Relaxed crystal structures

EuPd2Bi2 (P4/nmm), relaxed in r2SCAN+rVV10:
{"group": "P4/nmm", "origin": 2, "cell": {"a": 4.775, "c": 10.809}, "sites": [["Eu", "2c", 0.25, 0.25, 0.2351], ["Pd", "2a", 0.75, 0.25, 0], ["Pd", "2c", 0.25, 0.25, 0.6294], ["Bi", "2b", 0.75, 0.25, 0.5], ["Bi", "2c", 0.25, 0.25, 0.8745]]}

YPdBi (F-43m), relaxed in r2SCAN+rVV10:
{"group": "F-43m", "cell": {"a": 6.656}, "sites": [["Y", "4a", 0, 0, 0], ["Bi", "4b", 0.5, 0.5, 0.5], ["Pd", "4c", 0.25, 0.25, 0.25]]}

K2PdBi2 (Cmcm), relaxed in r2SCAN+rVV10:
{"group": "Cmcm", "cell": {"a": 7.068, "b": 14.663, "c": 6.433}, "sites": [["K", "4c", 0, 0.4013, 0.25], ["K", "4c", 0, 0.8099, 0.25], ["Pd", "4a", 0, 0, 0], ["Bi", "8g", 0.2114, 0.1123, 0.25]]}

Cs2PdBi2 (Cmcm), relaxed in r2SCAN+rVV10:
{"group": "Cmcm", "cell": {"a": 7.584, "b": 15.171, "c": 6.929}, "sites": [["Cs", "4c", 0, 0.3919, 0.25], ["Cs", "4c", 0, 0.8066, 0.25], ["Pd", "4a", 0, 0, 0], ["Bi", "8g", 0.195, 0.1014, 0.25]]}

Cs3PdBi (Cmcm), relaxed in r2SCAN+rVV10:
{"group": "Cmcm", "cell": {"a": 13.034, "b": 9.763, "c": 7.117}, "sites": [["Cs", "4c", 0, 0.6237, 0.25], ["Cs", "8g", 0.1985, 0.9101, 0.25], ["Pd", "4a", 0, 0, 0], ["Bi", "4c", 0, 0.2196, 0.25]]}

Cs2PdBi2 (Cmcm), relaxed in r2SCAN+rVV10:
{"group": "Cmcm", "cell": {"a": 11.286, "b": 9.515, "c": 7.213}, "sites": [["Cs", "8g", 0.2073, 0.4736, 0.25], ["Pd", "4c", 0, 1.0173, 0.25], ["Bi", "8f", 0, 0.218, -0.0283]]}

Cs2PdBi2 (Cmcm), relaxed in HSE06:
{"group": "Cmcm", "cell": {"a": 8.082, "b": 14.902, "c": 7.122}, "sites": [["Cs", "4c", 0, 0.3943, 0.25], ["Cs", "4c", 0, 0.8036, 0.25], ["Pd", "4a", 0, 0, 0], ["Bi", "8g", 0.1812, 0.1005, 0.25]]}

ScPdBi (F-43m), relaxed in r2SCAN+rVV10:
{"group": "F-43m", "cell": {"a": 6.442}, "sites": [["Sc", "4a", 0, 0, 0], ["Bi", "4b", 0.5, 0.5, 0.5], ["Pd", "4c", 0.25, 0.25, 0.25]]}
